Relaxed crystal structures

LiBO2 (Pnma), relaxed in r2SCAN:
{"group": "Pnma", "cell": {"a": 4.34, "b": 3.305, "c": 10.675}, "sites": [["Li", "4c", 0.22, 0.25, 0.4704], ["B", "4c", 0.6755, 0.25, 0.3137], ["O", "4c", 0.3551, 0.25, 0.2941], ["O", "4c", 0.7748, 0.25, 0.4311]]}

LiSiON (Pnma), relaxed in r2SCAN:
{"group": "Pnma", "cell": {"a": 11.284, "b": 2.936, "c": 4.708}, "sites": [["Li", "4c", 0.4628, 0.25, 0.2876], ["Si", "4c", 0.2978, 0.25, 0.7896], ["O", "4c", 0.4361, 0.25, 0.7249], ["N", "4c", 0.2699, 0.25, 0.1558]]}

LiGeON (Pnma), relaxed in r2SCAN:
{"group": "Pnma", "cell": {"a": 11.411, "b": 3.088, "c": 4.976}, "sites": [["Li", "4c", 0.4642, 0.25, 0.307], ["Ge", "4c", 0.2975, 0.25, 0.7996], ["O", "4c", 0.4429, 0.25, 0.713], ["N", "4c", 0.2793, 0.25, 0.1731]]}

CuNbS2 (Pnma), relaxed in r2SCAN:
{"group": "Pnma", "cell": {"a": 13.316, "b": 3.395, "c": 5.873}, "sites": [["Cu", "4c", 0.4635, 0.25, 0.1336], ["Nb", "4c", 0.2514, 0.25, 0.0964], ["S", "4c", 0.366, 0.25, 0.442], ["S", "4c", 0.1305, 0.25, 0.421]]}

NaBO2 (Pnma), relaxed in r2SCAN:
{"group": "Pnma", "cell": {"a": 4.316, "b": 3.313, "c": 12.625}, "sites": [["Na", "4c", 0.2076, 0.75, 0.4181], ["B", "4c", 0.7061, 0.25, 0.3062], ["O", "4c", 0.3828, 0.25, 0.2875], ["O", "4c", 0.8084, 0.25, 0.404]]}

NaBO2 (Pnma), relaxed in r2SCAN:
{"group": "Pnma", "cell": {"a": 4.46, "b": 3.972, "c": 11.616}, "sites": [["Na", "4c", 0.244, 0.25, 0.4782], ["B", "4c", 0.6758, 0.25, 0.3092], ["O", "4c", 0.3641, 0.25, 0.2862], ["O", "4c", 0.7575, 0.25, 0.4193]]}

KBO2 (Pnma), relaxed in r2SCAN:
{"group": "Pnma", "cell": {"a": 4.397, "b": 3.76, "c": 13.878}, "sites": [["K", "4c", 0.2364, 0.75, 0.415], ["B", "4c", 0.701, 0.25, 0.3021], ["O", "4c", 0.386, 0.25, 0.2801], ["O", "4c", 0.7835, 0.25, 0.3933]]}

NaCuO2 (Pnma), relaxed in r2SCAN:
{"group": "Pnma", "cell": {"a": 11.103, "b": 2.733, "c": 5.928}, "sites": [["Na", "4c", 0.1244, 0.25, 0.1322], ["Cu", "4c", 0.8784, 0.25, 0.3659], ["O", "4c", 0.9627, 0.75, 0.2349], ["O", "4c", 0.2913, 0.75, 0.0073]]}
